Relaxed point defects in CdC2O2N2H6I2 (P-1)

Each is one defect in a periodic cell, named by the atoms that it adds and removes. Nearby atoms may have rearranged, and its site needn't be the most stable one. Unless it was free, the lattice is the bulk crystal's, which may come from another functional.

One Cd vacancy (C10Cd4H30I10N10O10), relaxed in r2SCAN+rVV10:
74
Lattice="5.4502 -3.997 -7.3414 7.8261 7.1635 -0.3075 23.2086 10.5564 6.62" pbc="T T T"
H 9.994 0.744 -6.444
I 7.437 -2.369 -6.107
C 9.415 1.024 -5.556
O 12.452 1.019 -5.638
N 21.939 7.113 -4.831
H 10.199 -0.55 -4.574
N 9.594 0.257 -4.506
H 5.944 -0.701 -4.363
H 15.928 2.31 -4.387
H 12.05 1.95 -4.289
H 21.517 7.276 -3.921
H 9.093 0.43 -3.636
H 15.088 3.613 -3.6
N 15.516 2.7 -3.538
H 11.288 3.35 -3.511
N 11.777 2.471 -3.433
H 19.636 2.838 -3.25
N 7.376 2.886 -3.153
C 23.412 9.25 -2.685
O 23.965 8.141 -2.515
O 20.443 8.046 -2.381
C 12.001 1.962 -2.244
O 8.103 1.051 -2.06
C 7.521 2.157 -2.067
I 9.975 5.396 -2.077
I 18.112 5.18 -1.97
O 4.43 1.369 -1.894
I 22.418 5.068 -1.856
H 28.792 9.273 -1.817
H 22.936 9.775 -1.847
I 13.698 5.319 -1.708
H 11.619 2.531 -1.387
H 7.091 2.572 -1.146
Cd 20.153 6.705 -0.551
Cd 15.981 6.801 -0.535
Cd 23.911 6.956 -0.446
Cd 11.8 7.21 -0.271
I 26.532 7.745 -0.003
H 24.678 10.827 -0.003
H 29.081 10.946 0.258
H 8.533 4.043 0.779
I 18.13 8.335 0.76
I 22.134 8.606 0.944
C 24.543 11.423 0.907
H 13.249 4.512 1.136
I 14.057 8.411 1.08
C 28.658 11.45 1.136
O 28.174 12.6 1.053
O 31.867 12.579 1.056
O 16.035 5.309 1.207
O 11.553 5.596 1.479
C 8.038 4.347 1.715
C 12.434 4.782 1.82
H 25.621 10.084 1.951
N 25.149 10.974 1.984
N 28.706 10.763 2.258
H 17.268 10.474 2.439
H 30.989 13.146 2.572
N 20.288 11.346 2.691
H 27.63 13.486 2.714
H 15.234 6.134 2.881
H 21.06 10.732 2.907
H 25.047 11.487 2.876
H 28.356 11.143 3.142
H 19.62 11.578 3.433
N 22.803 13.419 3.55
H 30.135 14.345 3.524
N 27.325 13.872 3.609
H 18.988 7.58 3.901
O 24.71 12.433 4.28
C 23.653 13.03 4.497
C 27.203 13.095 4.674
H 26.714 13.552 5.541
I 22.864 9.837 5.647

Te in place of one I atom (C10Cd5H30I9N10O10Te, charge -1), loosely relaxed in r2SCAN+rVV10:
75
Lattice="5.4502 -3.997 -7.3414 7.8261 7.1635 -0.3075 7.5564 -3.7705 7.235" pbc="T T T"
H 10.177 0.375 -6.396
I 7.632 -2.468 -6.147
O 13.214 1.762 -5.74
C 9.676 0.837 -5.535
N 14.025 0.066 -4.471
H 10.296 -0.693 -4.384
N 9.801 0.195 -4.392
H 12.262 2.422 -4.272
H 6.179 -0.585 -4.232
H 8.594 -4.832 -4.042
H 13.545 0.378 -3.617
H 9.35 0.532 -3.53
H 5.189 0.625 -3.451
N 11.79 2.735 -3.416
N 7.571 2.879 -3.359
H 11.315 3.631 -3.419
H 11.817 -3.779 -3.302
N 8.122 -4.516 -3.183
H 7.617 -3.632 -3.181
C 16.067 1.997 -2.351
C 11.936 2.095 -2.274
C 12.411 -5.324 -2.151
O 16.714 0.921 -2.226
O 12.578 1.017 -2.161
C 7.776 2.266 -2.208
O 8.488 1.246 -2.081
O 4.212 1.301 -2.032
I 9.816 5.389 -1.679
I 14.578 -2.065 -1.609
I 10.458 -2 -1.542
Te 6.242 -1.873 -1.427
H 11.436 2.546 -1.409
H 11.883 -4.882 -1.296
H 7.257 2.7 -1.343
H 7.723 -4.712 -1.189
Cd 16.668 -0.462 -0.325
Cd 8.177 -0.344 -0.257
Cd 12.472 -0.379 -0.25
Cd 4.358 -0.269 -0.222
Cd 0.036 -0.02 -0.008
H 13.64 -3.298 0.939
H 8.932 4.246 0.862
H 9.458 -3.133 1.028
I 14.574 1.205 1.014
I 10.385 1.291 1.027
H 5.248 -2.999 1.093
I 6.301 1.574 1.236
I 10.972 -6.067 1.252
O 16.597 -1.854 1.573
O 12.456 -1.782 1.646
C 8.425 4.696 1.725
C 13.112 -2.847 1.789
O 8.358 -1.599 1.82
C 8.965 -2.693 1.905
O 4.066 -1.51 1.852
C 4.719 -2.577 1.961
H 13.166 3.037 2.796
N 12.658 3.913 2.788
N 13.227 -3.479 2.938
H 9.059 3.173 2.881
H 9.558 -4.274 3.027
N 9.079 -3.381 3.031
H 15.609 -1.192 3.022
H 11.461 -1.083 3.087
H 7.361 -0.978 3.206
H 12.191 4.228 3.647
H 8.612 -3.072 3.891
N 10.988 -0.758 3.938
H 14.605 -0.024 3.86
H 10.48 0.118 3.913
N 6.863 -0.667 4.052
C 11.118 -1.407 5.083
O 7.602 -2.403 5.319
I 13.251 1.813 5.663
H 10.601 -0.961 5.943

Te in place of one I atom (C10Cd5H30I9N10O10Te, atomic moments summing to 0.5 μB), relaxed in r2SCAN+rVV10:
75
Lattice="5.4502 -3.997 -7.3414 7.8261 7.1635 -0.3075 7.5564 -3.7705 7.235" pbc="T T T"
H 10.181 0.396 -6.398
I 7.58 -2.427 -6.075
O 13.232 1.774 -5.756
C 9.673 0.85 -5.537
N 14.019 0.062 -4.491
H 10.292 -0.679 -4.381
N 9.794 0.205 -4.395
H 6.183 -0.599 -4.326
H 12.258 2.412 -4.294
H 8.584 -4.851 -4.04
H 13.536 0.372 -3.638
H 9.334 0.537 -3.538
H 5.198 0.603 -3.474
N 11.784 2.725 -3.437
N 7.596 2.915 -3.358
H 11.283 3.607 -3.448
H 11.805 -3.788 -3.309
N 8.117 -4.536 -3.181
H 7.615 -3.654 -3.186
C 16.076 1.979 -2.352
C 11.905 2.071 -2.299
O 16.725 0.908 -2.23
O 12.555 1 -2.18
C 7.736 2.274 -2.215
C 12.425 -5.316 -2.147
O 8.397 1.211 -2.091
O 4.279 1.243 -2.001
I 9.888 5.462 -1.675
I 14.579 -2.075 -1.618
I 10.419 -1.982 -1.536
H 15.567 2.422 -1.486
H 11.39 2.514 -1.437
H 7.218 2.716 -1.353
H 11.903 -4.87 -1.29
Te 6.244 -1.831 -1.349
Cd 16.667 -0.477 -0.332
Cd 12.498 -0.397 -0.284
Cd 7.84 7.15 -0.326
Cd 8.307 -0.206 -0.184
Cd 4.227 -0.141 -0.054
H 13.051 4.134 0.803
H 8.948 4.256 0.846
H 13.652 -3.271 0.913
H 9.442 -3.151 0.999
I 14.583 1.246 0.986
I 10.427 1.295 1.087
I 10.971 -6.058 1.246
I 6.278 1.549 1.227
O 12.48 -1.76 1.65
O 16.591 -1.842 1.573
O 8.254 -1.652 1.736
C 8.435 4.702 1.708
C 13.127 -2.83 1.77
C 8.921 -2.711 1.86
O 4.074 -1.514 1.872
C 4.715 -2.588 1.981
H 13.168 3.026 2.807
N 12.663 3.905 2.801
N 13.239 -3.488 2.911
H 9.06 3.172 2.863
H 9.564 -4.234 3.017
N 9.055 -3.357 3.001
H 15.631 -1.17 3.023
H 11.501 -1.12 3.118
H 7.333 -0.992 3.199
H 12.201 4.221 3.663
H 8.584 -3.044 3.859
H 14.644 0.021 3.86
N 11.03 -0.814 3.978
H 10.516 0.06 3.968
N 6.858 -0.672 4.053
C 11.172 -1.464 5.115
O 7.626 -2.389 5.324
I 13.277 1.812 5.674
H 10.656 -1.028 5.981

In in place of one Cd atom (C10Cd4H30I10InN10O10, charge +1), loosely relaxed in r2SCAN+rVV10:
75
Lattice="5.4502 -3.997 -7.3414 7.8261 7.1635 -0.3075 7.5564 -3.7705 7.235" pbc="T T T"
In 13.268 3.151 -7.642
H 10.213 0.368 -6.397
I 7.517 -2.433 -6.1
O 13.251 1.841 -5.825
C 9.69 0.819 -5.543
N 13.968 0.112 -4.531
H 10.297 -0.71 -4.38
N 9.785 0.164 -4.405
H 6.149 -0.559 -4.283
H 12.245 2.445 -4.275
H 8.108 2.533 -4.193
H 8.622 -4.861 -4.036
H 13.491 0.437 -3.675
H 9.318 0.487 -3.547
N 11.776 2.739 -3.414
H 11.266 3.613 -3.424
N 7.633 2.851 -3.338
N 8.148 -4.549 -3.178
H 11.833 -3.821 -3.245
H 7.648 -3.667 -3.188
C 16.095 1.966 -2.346
C 11.914 2.078 -2.282
O 16.746 0.895 -2.216
O 12.574 1.014 -2.175
C 7.736 2.197 -2.199
C 12.403 -5.346 -2.078
O 8.382 1.126 -2.07
O 4.215 1.266 -1.977
I 14.549 -2.082 -1.634
I 9.831 5.536 -1.633
I 10.398 -1.943 -1.509
H 15.572 2.41 -1.488
I 6.224 -1.828 -1.443
H 11.395 2.505 -1.414
H 7.208 2.639 -1.344
H 11.886 -4.885 -1.229
Cd 16.572 -0.481 -0.328
Cd 12.481 -0.363 -0.255
Cd 8.348 -0.24 -0.164
Cd 4.264 -0.119 -0.085
H 8.957 4.286 0.823
H 13.624 -3.241 0.929
H 9.442 -3.105 0.998
I 14.602 1.231 1.028
H 5.261 -3.011 1.075
I 10.444 1.345 1.104
I 11.001 -6.147 1.211
I 6.272 1.474 1.225
O 16.614 -1.87 1.563
O 12.45 -1.728 1.657
C 8.433 4.746 1.669
C 13.096 -2.8 1.785
O 8.258 -1.617 1.763
O 4.083 -1.499 1.802
C 8.921 -2.68 1.867
C 4.737 -2.568 1.932
H 13.188 3.068 2.776
H 9.014 3.224 2.841
N 12.685 3.949 2.765
N 13.197 -3.454 2.923
H 9.569 -4.217 3.005
N 9.058 -3.344 2.998
H 11.514 -1.09 3.133
H 7.343 -1.039 3.264
H 12.21 4.26 3.622
H 12.723 -3.137 3.778
H 8.587 -3.053 3.858
H 14.681 -0.044 3.868
N 11.047 -0.767 3.991
H 10.535 0.108 3.967
N 6.872 -0.714 4.122
C 11.141 -1.423 5.129
O 7.577 -2.447 5.405
I 13.316 1.835 5.687
H 10.618 -0.972 5.982

In in place of one Cd atom (C10Cd4H30I10InN10O10, charge -1), loosely relaxed in r2SCAN+rVV10:
75
Lattice="5.4502 -3.997 -7.3414 7.8261 7.1635 -0.3075 7.5564 -3.7705 7.235" pbc="T T T"
In 5.45 -3.995 -7.333
H 10.367 0.428 -6.37
I 7.837 -2.224 -5.85
O 13.011 1.425 -5.625
C 9.867 0.89 -5.509
N 14.11 -0.118 -4.367
H 10.524 -0.596 -4.318
N 10.049 0.298 -4.347
H 6.119 -0.627 -4.195
H 12.319 2.255 -4.232
H 8.576 -4.846 -4.027
H 13.636 0.164 -3.504
H 9.55 0.614 -3.507
H 11.588 -3.656 -3.425
H 5.075 0.544 -3.398
N 11.958 2.675 -3.358
N 7.697 2.914 -3.397
H 11.528 3.598 -3.357
N 8.099 -4.546 -3.169
H 7.628 -3.647 -3.166
C 16.046 1.944 -2.351
O 16.675 0.859 -2.261
C 12.448 -5.065 -2.241
C 12.067 2.035 -2.215
C 7.806 2.28 -2.25
O 12.6 0.898 -2.106
O 8.488 1.233 -2.095
O 4.098 1.219 -1.981
I 10.089 5.256 -1.741
I 14.53 -2.145 -1.463
I 10.348 -1.932 -1.521
H 15.547 2.379 -1.475
H 11.933 -4.639 -1.367
I 6.259 -1.806 -1.408
H 7.243 2.714 -1.413
H 11.647 2.547 -1.337
Cd 16.764 -0.524 -0.354
Cd 12.497 -0.454 -0.186
Cd 8.347 -0.161 -0.203
Cd 4.07 -0.089 -0.04
H 8.862 4.051 0.943
H 13.598 -3.334 1.017
H 9.225 -3.16 0.961
I 14.573 1.187 1.02
H 5.272 -2.99 1.083
I 10.488 1.316 1.13
I 6.304 1.533 1.055
I 10.745 -5.873 1.331
O 16.739 -1.834 1.583
O 12.354 -1.853 1.699
O 8.243 -1.52 1.712
C 8.782 -2.652 1.83
C 8.352 4.462 1.827
C 13.036 -2.9 1.854
O 4.14 -1.471 1.865
C 4.771 -2.555 1.958
H 13.191 3.039 2.775
N 12.718 3.937 2.776
H 9.308 -4.213 2.984
N 13.146 -3.534 3.001
N 8.872 -3.293 2.974
H 15.767 -1.164 3.002
H 9.253 3.058 2.98
H 11.295 -1.229 3.109
H 7.201 -0.79 3.091
H 12.239 4.236 3.633
H 8.49 -2.877 3.84
H 14.723 0.008 3.799
N 10.795 -0.911 3.948
N 6.716 -0.49 3.943
H 10.323 -0.015 3.918
C 10.973 -1.503 5.11
O 7.773 -2.039 5.227
I 13.008 1.614 5.452
H 10.473 -1.04 5.97

In in place of one Cd atom (C10Cd4H30I10InN10O10, atomic moments summing to 0.7 μB), relaxed in r2SCAN+rVV10:
75
Lattice="5.4502 -3.997 -7.3414 7.8261 7.1635 -0.3075 7.5564 -3.7705 7.235" pbc="T T T"
H 10.241 0.39 -6.389
I 7.644 -2.346 -6.024
O 13.195 1.713 -5.696
C 9.731 0.845 -5.529
H 10.353 -0.678 -4.364
N 14.019 0.018 -4.435
N 9.865 0.21 -4.383
H 6.152 -0.58 -4.275
H 12.271 2.399 -4.257
H 8.61 -4.847 -4.045
H 13.535 0.328 -3.583
H 9.385 0.528 -3.531
H 5.158 0.61 -3.45
N 11.808 2.729 -3.401
N 7.63 2.876 -3.358
H 11.313 3.615 -3.414
H 11.775 -3.722 -3.32
N 8.137 -4.535 -3.187
H 7.644 -3.649 -3.196
C 16.079 1.971 -2.358
C 11.925 2.077 -2.263
C 12.418 -5.262 -2.184
O 16.72 0.894 -2.242
C 7.746 2.232 -2.214
O 12.562 0.998 -2.144
O 8.407 1.169 -2.08
O 4.197 1.258 -1.996
I 9.937 5.41 -1.701
I 14.537 -2.099 -1.581
I 10.381 -1.945 -1.531
H 15.564 2.415 -1.496
I 6.226 -1.809 -1.431
H 11.415 2.526 -1.401
H 7.213 2.673 -1.362
H 11.905 -4.831 -1.313
In 20.826 -0.603 -0.414
Cd 16.66 -0.491 -0.334
Cd 12.492 -0.377 -0.235
Cd 8.337 -0.214 -0.182
Cd 4.184 -0.098 -0.077
H 13.617 -3.269 0.94
H 8.949 4.226 0.904
H 9.424 -3.113 0.973
I 14.6 1.219 1.012
H 5.273 -3.006 1.079
I 10.454 1.348 1.109
I 6.29 1.495 1.158
I 10.901 -6.021 1.276
O 16.635 -1.857 1.575
O 12.426 -1.764 1.66
O 8.272 -1.592 1.724
C 13.084 -2.829 1.793
C 8.911 -2.67 1.836
O 4.11 -1.49 1.821
C 8.424 4.658 1.767
C 4.756 -2.564 1.94
H 13.196 3.061 2.782
N 12.701 3.945 2.77
N 13.198 -3.475 2.935
H 9.088 3.144 2.926
H 9.522 -4.217 2.976
N 9.028 -3.331 2.97
H 15.672 -1.21 3.027
H 11.445 -1.128 3.109
H 7.302 -0.914 3.168
H 12.225 4.256 3.626
H 8.559 -3.009 3.826
H 14.675 -0.02 3.851
H 10.477 0.077 3.942
N 10.966 -0.811 3.961
N 6.828 -0.605 4.026
C 11.102 -1.444 5.108
O 7.626 -2.332 5.259
I 13.188 1.745 5.596
H 10.594 -0.988 5.968

In in place of one Cd atom (C10Cd4H30I10InN10O10, charge +1), loosely relaxed in HSE06:
75
Lattice="5.4502 -3.997 -7.3414 7.8261 7.1635 -0.3075 7.5564 -3.7705 7.235" pbc="T T T"
H 10.259 0.41 -6.38
I 7.491 -2.445 -6.116
O 13.256 1.827 -5.822
C 9.708 0.835 -5.533
N 13.941 0.099 -4.534
H 10.292 -0.718 -4.405
N 9.765 0.144 -4.42
H 6.122 -0.573 -4.297
H 12.297 2.486 -4.275
H 8.156 2.573 -4.179
H 8.657 -4.839 -4.036
H 13.474 0.427 -3.681
H 9.29 0.447 -3.564
N 11.836 2.791 -3.419
H 11.326 3.66 -3.436
N 7.677 2.878 -3.328
N 8.194 -4.516 -3.182
H 11.855 -3.813 -3.248
H 7.696 -3.638 -3.198
C 16.112 1.99 -2.358
C 11.943 2.12 -2.294
O 16.749 0.921 -2.219
O 12.585 1.055 -2.181
C 7.735 2.188 -2.212
C 12.405 -5.341 -2.087
O 8.363 1.115 -2.089
O 4.189 1.253 -1.994
I 14.572 -2.072 -1.618
I 9.838 5.529 -1.606
I 10.419 -1.957 -1.481
I 6.229 -1.835 -1.415
H 7.183 2.611 -1.365
H 11.417 2.551 -1.436
H 11.873 -4.885 -1.247
H 7.75 -4.731 -1.204
Cd 16.563 -0.477 -0.326
Cd 12.481 -0.35 -0.255
In 7.832 7.146 -0.313
Cd 8.347 -0.252 -0.161
Cd 4.265 -0.132 -0.091
H 13.083 4.13 0.792
H 8.968 4.283 0.838
H 13.649 -3.213 0.951
H 9.419 -3.15 1.02
I 14.606 1.239 1.007
I 10.413 1.356 1.069
I 10.99 -6.122 1.198
I 6.262 1.467 1.208
O 16.642 -1.857 1.58
O 12.47 -1.718 1.676
C 8.43 4.738 1.674
C 13.097 -2.791 1.799
O 8.248 -1.658 1.767
O 4.081 -1.524 1.807
C 8.891 -2.722 1.879
C 4.719 -2.592 1.945
H 13.138 3.039 2.786
H 8.987 3.214 2.84
N 12.638 3.916 2.769
N 13.154 -3.482 2.914
H 9.511 -4.262 3.019
N 8.999 -3.394 3.002
H 11.542 -1.05 3.151
H 7.358 -1.03 3.266
H 12.174 4.237 3.624
H 12.675 -3.178 3.765
H 8.536 -3.092 3.859
H 14.709 -0.031 3.882
N 11.067 -0.747 4.006
H 10.54 0.115 3.991
N 6.895 -0.701 4.122
C 11.123 -1.439 5.119
O 7.573 -2.434 5.404
I 13.341 1.845 5.705
H 10.573 -1.014 5.966

In in place of one Cd atom (C10Cd4H30I10InN10O10, atomic moments summing to 0.8 μB), relaxed in HSE06:
75
Lattice="5.4502 -3.997 -7.3414 7.8261 7.1635 -0.3075 7.5564 -3.7705 7.235" pbc="T T T"
H 10.283 0.428 -6.375
I 7.643 -2.345 -6.034
O 13.225 1.717 -5.686
C 9.75 0.86 -5.521
H 10.349 -0.68 -4.384
N 14.002 0.002 -4.437
N 9.852 0.199 -4.394
H 6.123 -0.598 -4.284
H 12.33 2.438 -4.26
H 8.644 -4.826 -4.045
H 13.521 0.312 -3.589
H 9.371 0.505 -3.544
H 5.114 0.569 -3.458
N 11.876 2.776 -3.407
N 7.675 2.908 -3.351
H 11.382 3.657 -3.428
H 11.789 -3.716 -3.318
N 8.179 -4.505 -3.19
H 7.69 -3.622 -3.206
C 16.095 1.994 -2.372
C 11.959 2.112 -2.28
C 12.403 -5.263 -2.196
O 16.719 0.917 -2.248
O 12.572 1.029 -2.152
C 7.758 2.238 -2.227
O 8.399 1.172 -2.098
O 4.17 1.245 -2.01
I 9.948 5.412 -1.676
I 14.569 -2.086 -1.545
I 10.403 -1.935 -1.501
I 6.246 -1.818 -1.412
H 11.439 2.562 -1.428
H 7.212 2.669 -1.381
H 11.876 -4.845 -1.331
H 7.741 -4.731 -1.212
Cd 16.665 -0.476 -0.335
Cd 12.493 -0.368 -0.238
Cd 8.335 -0.224 -0.181
Cd 4.176 -0.112 -0.078
H 8.976 4.242 0.92
H 13.621 -3.264 0.959
H 9.399 -3.152 1.001
I 14.592 1.215 0.988
H 5.269 -3.027 1.104
I 10.432 1.346 1.078
I 6.264 1.494 1.123
I 10.875 -6.017 1.243
O 16.663 -1.845 1.59
O 12.435 -1.767 1.677
O 8.263 -1.624 1.73
C 13.074 -2.835 1.806
O 4.11 -1.514 1.829
C 8.438 4.659 1.778
C 8.876 -2.708 1.855
C 4.739 -2.587 1.956
H 13.149 3.031 2.792
N 12.656 3.912 2.775
N 13.155 -3.507 2.929
H 9.072 3.133 2.921
H 9.454 -4.257 2.993
N 8.958 -3.376 2.979
H 15.716 -1.168 3.036
H 11.46 -1.106 3.123
H 7.316 -0.9 3.173
H 12.19 4.233 3.628
H 8.499 -3.046 3.832
H 14.705 -0.001 3.861
N 10.979 -0.799 3.972
N 6.845 -0.592 4.027
H 10.482 0.079 3.962
C 11.082 -1.46 5.1
O 7.601 -2.331 5.257
I 13.184 1.75 5.612
H 10.552 -1.027 5.955
In 15.381 3.39 6.918

In in place of one Cd atom (C10Cd4H30I10InN10O10, charge -1), loosely relaxed in HSE06:
75
Lattice="5.4502 -3.997 -7.3414 7.8261 7.1635 -0.3075 7.5564 -3.7705 7.235" pbc="T T T"
In 13.273 3.163 -7.638
H 10.38 0.418 -6.366
I 7.829 -2.224 -5.865
O 13.026 1.402 -5.6
C 9.862 0.857 -5.508
N 10.017 0.244 -4.36
H 10.521 -0.63 -4.341
N 14.065 -0.162 -4.349
H 6.063 -0.629 -4.184
H 12.382 2.292 -4.224
H 8.239 2.6 -4.244
H 8.613 -4.836 -4.033
H 13.589 0.12 -3.49
H 9.52 0.547 -3.521
H 11.618 -3.635 -3.424
H 5.041 0.555 -3.389
N 12.022 2.705 -3.355
N 7.741 2.919 -3.407
H 11.599 3.624 -3.356
N 8.149 -4.521 -3.177
H 7.682 -3.625 -3.183
C 16.076 1.966 -2.366
C 12.455 -5.053 -2.259
O 16.686 0.88 -2.26
C 7.835 2.282 -2.266
C 12.078 2.041 -2.227
O 12.577 0.898 -2.115
O 8.495 1.231 -2.113
O 4.101 1.262 -1.988
I 10.118 5.277 -1.729
I 10.363 -1.928 -1.487
H 15.572 2.41 -1.501
H 11.928 -4.643 -1.389
I 14.538 -2.146 -1.42
I 6.291 -1.799 -1.386
H 11.643 2.541 -1.356
H 7.281 2.722 -1.431
Cd 16.776 -0.519 -0.358
Cd 12.49 -0.442 -0.176
Cd 8.344 -0.179 -0.222
Cd 4.046 -0.099 -0.047
H 13.558 -3.336 1.034
H 9.223 -3.151 0.973
I 14.543 1.189 0.997
I 6.3 1.529 1.017
H 8.875 4.039 0.972
H 5.258 -3.018 1.106
I 10.47 1.317 1.092
I 10.718 -5.886 1.325
O 16.735 -1.876 1.592
O 12.344 -1.848 1.719
O 8.259 -1.518 1.719
C 8.77 -2.656 1.837
C 13.004 -2.899 1.87
O 4.136 -1.492 1.862
C 8.352 4.437 1.85
C 4.75 -2.576 1.97
H 13.146 3.017 2.789
N 12.676 3.912 2.782
H 9.251 -4.234 2.972
N 13.096 -3.537 3.011
N 8.817 -3.319 2.965
H 9.22 3.029 3.004
H 11.32 -1.158 3.124
H 7.246 -0.739 3.084
H 12.21 4.227 3.637
H 8.438 -2.914 3.83
H 14.773 0.011 3.788
N 6.764 -0.451 3.937
H 10.32 0.02 3.943
N 10.821 -0.855 3.962
C 10.974 -1.47 5.109
O 7.763 -2.031 5.201
I 13.004 1.612 5.463
H 10.456 -1.03 5.965

Y in place of one Cd atom (C10Cd4H30I10N10O10Y, charge +1), loosely relaxed in r2SCAN+rVV10:
75
Lattice="5.4502 -3.997 -7.3414 7.8261 7.1635 -0.3075 7.5564 -3.7705 7.235" pbc="T T T"
Y 5.445 -3.989 -7.333
H 10.23 0.372 -6.399
I 7.606 -2.367 -6.016
O 13.353 1.72 -5.916
C 9.724 0.84 -5.543
N 13.996 0.074 -4.481
H 10.33 -0.684 -4.372
N 9.845 0.206 -4.394
H 6.166 -0.554 -4.258
H 12.288 2.432 -4.296
H 8.624 -4.855 -4.028
H 13.493 0.447 -3.656
H 9.369 0.529 -3.541
H 11.323 3.62 -3.467
H 11.814 -3.778 -3.368
H 5.154 0.622 -3.443
N 11.823 2.739 -3.445
N 7.632 2.853 -3.358
N 8.152 -4.546 -3.168
H 7.666 -3.657 -3.171
C 16.102 1.964 -2.337
C 11.934 2.073 -2.31
O 16.75 0.889 -2.219
O 12.58 1.001 -2.199
C 7.737 2.204 -2.214
C 12.33 -5.229 -2.093
O 8.403 1.146 -2.075
O 4.182 1.246 -1.97
I 9.904 5.431 -1.699
I 14.521 -2.1 -1.632
I 10.374 -1.943 -1.512
H 15.588 2.407 -1.475
H 11.409 2.509 -1.45
I 6.235 -1.82 -1.417
H 7.194 2.641 -1.366
H 11.795 -4.704 -1.292
Cd 16.576 -0.499 -0.338
Cd 12.476 -0.382 -0.257
Cd 8.354 -0.218 -0.152
Cd 4.264 -0.101 -0.073
H 9.048 4.105 0.882
H 13.637 -3.243 0.953
H 9.424 -3.109 1.035
I 14.597 1.217 1.006
H 5.247 -3.01 1.063
I 10.459 1.344 1.102
I 6.309 1.495 1.215
I 10.93 -6.048 1.273
O 16.649 -1.85 1.555
O 12.429 -1.748 1.661
C 8.508 4.628 1.681
C 13.093 -2.807 1.801
O 8.252 -1.603 1.786
O 4.081 -1.494 1.807
C 8.899 -2.675 1.895
C 4.731 -2.567 1.925
H 13.17 3.056 2.76
N 12.682 3.945 2.757
N 13.199 -3.458 2.944
H 9.509 -4.225 3.048
N 9.009 -3.344 3.028
H 15.677 -1.227 3.028
H 9.026 3.18 2.958
H 11.463 -1.133 3.126
H 7.34 -1.048 3.243
H 12.209 4.253 3.616
H 14.664 -0.051 3.843
H 8.544 -3.038 3.88
N 10.986 -0.811 3.98
H 10.501 0.08 3.957
N 6.84 -0.674 4.07
C 11.106 -1.444 5.128
O 7.481 -2.323 5.502
I 13.216 1.765 5.602
H 10.601 -0.976 5.984

Y in place of one Cd atom (C10Cd4H30I10N10O10Y, charge -1), loosely relaxed in r2SCAN+rVV10:
75
Lattice="5.4502 -3.997 -7.3414 7.8261 7.1635 -0.3075 7.5564 -3.7705 7.235" pbc="T T T"
H 10.092 -0.003 -6.396
I 7.439 -2.429 -6.267
O 12.948 1.693 -5.878
O 8.816 1.388 -5.614
C 9.618 0.44 -5.508
N 13.831 0.15 -4.469
H 10.577 -0.913 -4.339
N 9.987 -0.089 -4.344
H 11.923 2.437 -4.262
H 8.528 -4.661 -4.246
H 6.575 -0.285 -4.179
H 8.431 2.282 -4.216
H 13.333 0.497 -3.634
H 9.548 0.216 -3.468
N 8.045 -4.361 -3.394
H 7.531 -3.489 -3.393
H 5.48 0.829 -3.399
N 11.528 2.756 -3.377
H 11.058 3.655 -3.356
H 11.731 -3.691 -3.27
N 8.138 2.762 -3.346
O 16.723 1.09 -2.476
C 8.219 -5.032 -2.262
C 11.763 2.109 -2.252
O 12.416 1.038 -2.184
C 8.145 2.13 -2.197
C 12.039 -5.254 -2.059
O 4.22 1.284 -2.059
O 8.614 0.968 -2.033
I 14.576 -2.06 -1.735
I 6.202 -1.783 -1.463
I 9.753 5.54 -1.546
H 7.705 -4.617 -1.383
H 7.705 2.671 -1.351
I 10.434 -2 -1.269
H 11.332 2.558 -1.349
H 11.54 -4.727 -1.24
Y 20.135 -0.636 -0.34
Cd 17.08 -0.516 -0.289
Cd 12.711 -0.328 -0.262
Cd 4.117 -0.086 -0.152
Cd 8.372 -0.306 -0.078
I 14.731 1.309 0.923
H 8.781 4.204 0.866
H 5.287 -3.012 1.035
H 13.987 -3.023 1.013
I 6.325 1.428 1.103
I 10.476 1.364 1.144
H 9.385 -3.113 1.247
O 12.661 -1.619 1.702
C 8.228 4.675 1.685
I 11.347 -5.487 1.804
O 4.155 -1.46 1.751
C 13.427 -2.608 1.858
C 4.772 -2.549 1.887
O 8.113 -1.631 1.873
C 8.758 -2.698 2.046
N 12.684 3.976 2.727
H 13.144 3.071 2.762
N 13.62 -3.182 3.027
H 11.496 -1.119 3.044
H 8.959 3.317 2.974
H 9.283 -4.246 3.213
N 8.753 -3.381 3.17
H 7.135 -1.022 3.31
H 12.179 4.326 3.559
H 15.225 -0.105 3.846
H 10.403 0.01 3.824
N 10.91 -0.868 3.851
H 8.193 -3.108 3.979
N 6.65 -0.637 4.133
C 11.05 -1.471 5.012
I 13.468 1.288 5.109
O 7.078 -2.411 5.474
H 10.472 -1.049 5.845
